Relaxed surfaces of Ca2PbF6 (P-6)

Miller indices refer to the conventional cell with roughly a = 6.2 Å, c = 3.6 Å. A slab's termination, or an adsorbate's site, needn't be the most stable one. Unless it was free, the lattice is the bulk crystal's, which may come from another functional.

A (10-10) slab (6 Ca, 18 F and 3 Pb atoms), relaxed in r2SCAN+rVV10 with the first 11 atoms held:
27
Lattice="3.5058 0 0 0 6.1953 0 0 0 30.1191" pbc="T T F"
F 1.753 1.145 11.879
F 1.753 4.475 12.875
Ca 0 0 13.204
F 0 2.262 13.689
F 1.753 0.575 14.859
F 0 4.645 14.921
Ca 1.753 3.098 14.993
F 0 2.386 16.368
Pb 0 0 16.781
F 1.753 4.243 17.244
F 1.753 1.377 18.241
F 1.753 2.531 6.966
Ca 0 3.24 7.93
F 0 5.425 8.242
F 0 1.559 9.467
F 1.753 3.75 9.612
Ca 1.753 6.158 9.591
F 0 5.496 10.999
Pb 0 3.096 11.428
Ca 0 3.096 18.545
F 0 5.349 19.052
F 0 1.583 20.289
F 1.753 3.612 20.273
Ca 1.753 6.135 20.441
F 0 5.359 21.7
Pb 0 2.96 22.091
F 1.753 1.437 22.335

A (11-22) slab (14 Ca, 42 F and 7 Pb atoms), relaxed in r2SCAN+rVV10 with the first 25 atoms held:
63
Lattice="7.1184 0 0 0 10.7305 0 0 0 26.5297" pbc="T T F"
F 6.283 7.616 11.111
F 5.787 10.597 11.392
Ca 1.727 3.577 11.675
Ca 5.286 5.365 11.675
Pb 1.727 7.154 11.675
F 1.107 1.376 12.026
F 0.999 9.427 12.087
F 0.377 5.294 12.439
F 3.788 8.613 12.523
F 3.587 2.251 12.637
F 3.091 5.232 12.917
Ca 2.59 0 13.201
Pb 6.149 1.788 13.201
Ca 6.149 8.942 13.201
F 5.422 4.061 13.612
F 5.53 6.741 13.551
F 1.092 3.248 14.048
F 4.8 10.659 13.965
F 0.891 7.616 14.162
F 0.395 10.597 14.443
Ca 3.453 3.577 14.726
Ca 7.012 5.365 14.726
Pb 3.453 7.154 14.726
F 2.834 1.376 15.077
F 2.726 9.427 15.138
F 1.615 4.85 7.517
F 4.854 3.515 8.141
F 4.583 7.411 8.203
Pb 6.939 7.331 8.408
Ca 0.152 3.649 8.747
Ca 3.499 5.329 8.691
F 6.669 1.463 8.882
F 6.246 9.416 9.005
F 5.98 5.475 9.391
F 1.693 8.445 9.528
F 1.932 2.449 9.616
Pb 4.434 1.929 9.854
F 1.49 5.248 10.03
Ca 4.398 8.843 10.208
Ca 0.716 10.717 10.179
F 3.796 6.694 10.538
F 3.802 4.043 10.582
F 3.015 10.591 10.578
F 6.442 3.26 10.956
F 2.052 5.296 15.455
F 5.239 2.286 15.626
F 5.363 8.499 15.646
F 4.85 5.395 16.148
Ca 0.871 8.888 16.225
Ca 4.398 0.106 16.346
Pb 0.926 1.545 16.417
F 0.016 3.951 16.672
F 0.089 6.792 16.74
F 2.822 3.331 16.991
F 6.569 10.383 17.028
F 2.667 7.367 17.158
F 2.217 10.577 17.319
Ca 1.607 5.269 17.645
Ca 5.058 3.531 17.691
Pb 5.114 6.926 17.946
F 4.802 1.464 18.126
F 3.689 5.225 18.65
F 6.468 5.233 18.781

A (10-11) slab (16 Ca, 48 F and 8 Pb atoms), relaxed in r2SCAN+rVV10 with the first 28 atoms held:
72
Lattice="7.1184 0 0 1.7266 11.1559 0 0 0 26.7592" pbc="T T F"
F 5.422 5.271 11.236
F 2.726 10.849 11.236
Pb 6.149 2.972 11.462
Pb 3.453 8.55 11.462
F 1.092 4.608 11.878
F 5.515 10.185 11.878
Ca 2.59 1.252 11.951
Ca 7.012 6.83 11.951
Ca 3.453 5.109 12.44
Ca 7.876 10.687 12.44
F 4.8 1.392 12.705
F 2.104 6.97 12.705
F 0.395 1.463 13.183
F 4.817 7.041 13.183
F 2.834 3.088 13.38
F 7.256 8.666 13.38
F 5.313 4.097 13.728
F 2.617 9.675 13.728
F 2.726 0.527 14.171
F 7.149 6.105 14.171
Pb 0.757 3.806 14.397
Pb 5.18 9.384 14.397
F 2.819 5.442 14.813
F 7.241 11.02 14.813
Ca 4.316 2.086 14.886
Ca 1.621 7.664 14.886
Ca 0.757 0.366 15.375
Ca 5.18 5.944 15.375
F 6.348 1.374 7.6
F 1.917 2.445 8.071
F 6.34 7.855 8.08
F 3.625 4.738 8.171
Pb 4.404 2.341 8.319
F 8.033 9.965 8.325
Pb 1.549 7.834 8.441
Ca 0.733 0.527 8.981
F 6.213 3.845 9.099
Ca 5.247 5.998 9.126
F 3.617 9.287 9.063
Ca 1.754 4.175 9.493
Ca 6.065 9.809 9.522
F 3.122 0.535 9.552
F 7.563 6.07 9.637
F 5.77 0.575 10.315
F 3.134 6.284 10.259
F 1.084 2.238 10.515
F 5.543 7.82 10.525
F 8.063 8.645 10.617
F 3.587 3.267 10.707
F 6.453 2.21 15.649
F 3.813 7.821 15.684
F 2.199 2.085 16.129
F 6.796 7.873 16.245
F 1.905 9.453 16.384
F 4.473 3.885 16.487
F 6.962 4.893 16.569
F 4.483 10.447 16.622
F 0.193 0.74 17.629
F 4.719 6.373 17.601
Pb 7.183 9.998 17.722
Ca 6.51 2.929 17.795
F 2.063 6.217 17.77
Ca 3.552 8.541 17.913
Ca 2.396 1.011 18.196
Ca 6.967 6.552 18.228
F 4.511 1.825 18.255
Pb 3.505 4.549 18.434
F 1.48 3.004 18.699
F 5.737 8.421 18.718
F 1.311 8.46 18.773
F 6.016 4.655 19.141
F 3.727 10.313 19.215

A (12-31) slab (24 Ca, 72 F and 12 Pb atoms), relaxed in r2SCAN+rVV10 with the first 40 atoms held:
108
Lattice="9.3565 0 0 1.1523 14.1901 0 0 0 25.5522" pbc="T T F"
F 3.029 4.555 11.021
F 3.605 11.65 11.021
F 3.098 0.13 11.245
F 5.808 3.614 11.177
F 3.674 7.225 11.245
F 6.384 10.709 11.177
Ca 0.576 4.39 11.333
Ca 1.152 11.485 11.333
F 1.603 2.332 11.578
Ca 3.941 2.278 11.626
F 2.179 9.427 11.578
Ca 4.517 9.373 11.626
Pb 7.305 0.167 11.919
F 8.238 2.662 11.865
Pb 7.882 7.262 11.919
F 8.814 9.757 11.865
F 1.131 6.714 11.993
F 1.708 13.809 11.993
F 5.656 6.074 12.776
F 6.232 13.169 12.776
F 8.435 5.133 12.932
F 9.011 12.228 12.932
F 5.726 1.649 13
F 6.302 8.744 13
Ca 3.203 5.909 13.089
Ca 3.779 13.004 13.089
F 4.23 3.851 13.334
F 4.806 10.946 13.334
Ca 6.568 3.797 13.381
Ca 7.144 10.892 13.381
F 1.509 4.181 13.62
F 2.085 11.276 13.62
F 3.182 1.138 13.748
Pb 0.576 1.685 13.674
F 3.759 8.233 13.748
Pb 1.152 8.781 13.674
F 7.707 0.498 14.531
F 8.283 7.593 14.531
F 1.705 6.652 14.688
F 2.282 13.747 14.688
F 1.134 13.26 6.791
F 9.626 4.801 7.011
F 6.722 7.127 7.52
Pb 1.768 11.266 7.618
F 6.943 1.548 7.738
F 1.037 7.873 7.702
F 8.883 11.301 7.713
F 6.642 13.493 7.862
Ca 4.731 1.38 8.136
Pb 2.127 4.299 8.124
Ca 8.721 6.49 8.092
Ca 5.135 8.443 8.152
Ca 8.816 13.592 8.184
F 6.128 10.392 8.384
F 5.374 3.591 8.541
F 3.646 6.692 8.475
F 4.074 14.049 8.475
F 0.459 3.132 9.288
F 3.597 9.396 9.33
F 3.069 2.288 9.355
F 1.615 12.743 9.351
F 1.137 5.752 9.496
F 0.915 10.163 9.505
Ca 7.369 2.87 9.552
Ca 7.977 10.129 9.603
F 8.459 0.843 9.768
Ca 1.878 7.968 9.805
F 8.784 7.974 9.788
Ca 1.362 0.73 9.921
Pb 5.461 12.606 9.873
F 7.914 5.123 9.955
Pb 5.082 5.601 10.105
F 5.599 1.082 10.183
F 6.07 8.143 10.19
F 8.388 12.381 10.2
F 8.966 10.296 14.74
Ca 5.162 0.419 14.83
F 8.35 3.238 14.805
Ca 5.78 7.472 14.894
Ca 9.274 5.317 15.147
F 7.443 12.458 15.114
F 4.137 5.855 15.153
Ca 9.817 12.417 15.244
F 5.826 2.552 15.483
F 6.867 5.405 15.534
Pb 3.736 10.283 15.482
F 4.769 12.873 15.458
F 6.371 9.999 15.597
Pb 3.398 3.36 15.681
F 1.017 1.918 16.075
F 1.65 9.002 16.117
Ca 7.829 1.721 16.479
F 1.618 4.688 16.513
Ca 8.649 8.874 16.475
F 3.672 1.116 16.626
F 4.264 8.178 16.56
F 2.364 11.884 16.608
Ca 2.587 6.711 16.712
Ca 2.998 14.084 16.686
F 6.192 0.034 16.941
F 9.585 6.884 16.999
F 6.866 7.659 16.987
F 10.117 14.006 16.977
Pb 6.618 12.05 17.106
F 8.609 11.057 17.257
F 4.214 5.092 17.609
F 7.647 3.525 17.718
Pb 6.469 5.458 17.794

A (10-10) slab (12 Ca, 36 F and 6 Pb atoms), relaxed in r2SCAN+rVV10 with the first 24 atoms held:
54
Lattice="7.0116 0 0 3.5058 6.1953 0 0 0 31.1158" pbc="T T F"
F 3.506 0.712 12.462
F 7.012 0.712 12.462
Pb 3.506 3.098 12.875
Pb 7.012 3.098 12.875
F 5.259 5.05 13.338
F 8.764 5.05 13.338
F 1.753 1.721 14.335
F 5.259 1.721 14.335
Ca 0 0 14.664
Ca 3.506 0 14.664
F 3.506 3.933 15.148
F 7.012 3.933 15.148
F 5.259 5.62 16.318
F 8.764 5.62 16.318
F 3.506 1.551 16.381
F 7.012 1.551 16.381
Ca 1.753 3.098 16.452
Ca 5.259 3.098 16.452
F 3.506 3.809 17.828
F 7.012 3.809 17.828
Pb 0 0 18.241
Pb 3.506 0 18.241
F 1.753 1.952 18.703
F 5.259 1.952 18.703
Pb 7.012 0.205 7.724
F 1.477 2.066 8.033
F 5.535 2.066 8.033
F 5.035 4.721 8.815
F 8.989 4.721 8.815
Ca 3.506 2.924 9.306
Ca 7.012 3.307 9.254
F 3.506 0.753 9.746
F 7.012 0.812 9.809
F 1.739 2.516 10.958
F 5.272 2.516 10.958
F 3.506 4.625 11.02
F 7.012 4.667 11.008
Ca 1.771 0.006 11.085
Ca 5.241 0.006 11.085
F 5.271 4.804 19.723
F 8.752 4.804 19.723
Ca 3.506 3.046 19.93
Ca 7.012 3.169 20.198
F 3.506 0.782 20.488
F 7.012 0.886 20.534
F 1.952 2.473 21.722
F 5.06 2.473 21.722
F 3.506 4.552 21.676
Ca 1.738 0.003 21.814
Ca 5.274 0.003 21.814
F 7.012 4.648 21.894
F 7.012 0.346 23.221
F 3.506 0.73 23.237
Pb 3.506 2.956 23.323

A (11-21) slab (10 Ca, 30 F and 5 Pb atoms), relaxed in r2SCAN+rVV10 with the first 14 atoms held:
45
Lattice="7.1184 0 0 -0.9693 7.0521 0 0 0 25.4673" pbc="T T F"
Ca 0.863 0.99 10.992
F 2.454 2.705 10.993
Ca 6.149 4.331 12.153
Pb 3.453 6.682 12.153
F 4.785 2.266 12.281
F 1.392 5.021 12.455
F 0.38 2.529 12.686
F 2.346 0.706 12.779
F 6.016 6.696 12.882
Ca 2.59 2.97 13.313
F 4.18 4.685 13.315
Pb 6.149 1.61 14.474
Ca 0.757 6.311 14.474
F 6.512 4.246 14.603
Pb -0.205 2.733 7.415
Ca 2.781 0.379 7.741
F 0.365 5.104 7.748
F 4.925 1.211 7.763
F 3.147 5.721 7.946
F 0.57 0.567 8.092
F 5.068 3.789 8.061
F 2.374 2.578 8.249
Ca 5.276 5.943 8.709
F -0.155 2.916 9.735
Ca 4.405 2.345 9.842
Pb 1.791 4.633 9.761
F 2.945 0.36 9.909
F 5.837 0.577 10.218
F -0.282 5.771 10.385
F 4.439 4.593 10.476
F 3.14 6.94 14.519
F 4.062 2.622 15.043
F 2.078 4.479 15.027
F 1.547 1.639 15.223
F 5.83 6.599 15.482
Ca 4.297 4.876 15.852
F 1.079 6.392 16.735
Ca 3.371 1.289 16.829
F 6.133 1.998 16.834
Pb 0.857 3.723 17.002
F 3.872 6.734 17.34
F 3.247 3.508 17.358
Ca 7.089 0.053 17.611
F 5.919 4.9 17.585
F 1.504 1.563 18.169

A (20-21) slab (20 Ca, 60 F and 10 Pb atoms), relaxed in r2SCAN+rVV10 with the first 28 atoms held:
90
Lattice="9.3565 0 0 -4.1021 11.6918 0 0 0 25.6723" pbc="T T F"
Pb 0.576 3.485 11.118
Pb -1.475 9.331 11.118
F 7.326 4.03 11.211
F 5.275 9.876 11.211
F 4.783 3.318 11.771
F 2.732 9.164 11.771
Ca 0.576 0.202 12.538
Ca -1.475 6.048 12.538
F 2.271 2.01 12.55
F 0.22 7.856 12.55
F 5.429 5.797 12.787
F 3.378 11.643 12.787
F 4.701 0.895 12.92
F -0.451 2.239 12.923
Ca 6.568 2.304 12.893
F 2.65 6.741 12.92
F -2.502 8.085 12.923
Ca 4.517 8.15 12.893
Pb 3.203 4.407 13.248
Pb 1.152 10.253 13.248
F 0.597 4.951 13.342
F -1.454 10.797 13.342
F 7.41 4.239 13.901
F 5.359 10.085 13.901
Ca 3.203 1.124 14.668
F 4.898 2.932 14.681
Ca 1.152 6.97 14.668
F 2.847 8.778 14.681
F -0.116 1.481 7.512
F 2.297 11.684 8.443
F 3.594 0.454 8.484
F 6.89 4.866 8.5
F 4.241 5.918 8.464
F 1.507 6.245 8.492
Ca 0.586 10.252 8.537
Pb 7.4 2.288 8.633
Ca 2.658 4.34 8.561
F -1.783 9.829 8.619
F 4.811 10.579 8.711
Ca 1.295 0.307 8.755
F 0.155 4.007 8.763
Pb 4.938 8.272 8.801
Ca -0.712 6.105 8.886
F 4.589 3.247 9.129
F 2.721 8.941 9.117
F 0.126 8.221 9.497
F 2.116 2.371 9.554
Ca 5.411 5.044 10.321
F -0.356 1.078 10.363
F -2.347 6.892 10.362
Ca 3.289 10.985 10.435
Ca 4.008 1.455 10.633
F 6.358 1.397 10.701
F 2.757 4.946 10.738
Ca 1.932 7.26 10.702
F 4.303 7.253 10.729
F 0.749 10.772 10.685
F -1.968 11.68 10.84
F 0.105 5.862 10.892
F 2.05 3.151 14.94
F 5.309 7.658 14.972
F 0.09 9.012 15.009
F 7.247 1.86 15.098
Ca -2.245 9.125 15.1
F 0.714 0.888 15.213
Ca -0.277 3.252 15.16
F -1.287 6.743 15.21
F 5.223 0.006 15.457
Pb 5.811 5.217 15.514
Pb 3.746 11.174 15.451
F 3.202 5.937 15.762
F 0.688 5.164 16.138
F -1.402 11.042 16.099
F 5.441 9.878 16.637
F 7.518 4.153 16.702
Ca 3.961 7.998 16.681
F 3.288 1.826 16.835
Ca 5.748 1.867 16.917
Ca 2.596 3.996 16.89
F 1.232 7.6 16.998
Ca 0.566 10.026 17.041
F -1.291 8.692 17.329
F 2.785 9.78 17.255
F 8.117 0.842 17.37
F 0.792 2.793 17.377
F 4.774 3.92 17.374
F 5.85 6.767 17.392
Pb 1.122 0.512 17.525
Pb -0.908 6.455 17.501
F 5.076 0.194 18.162
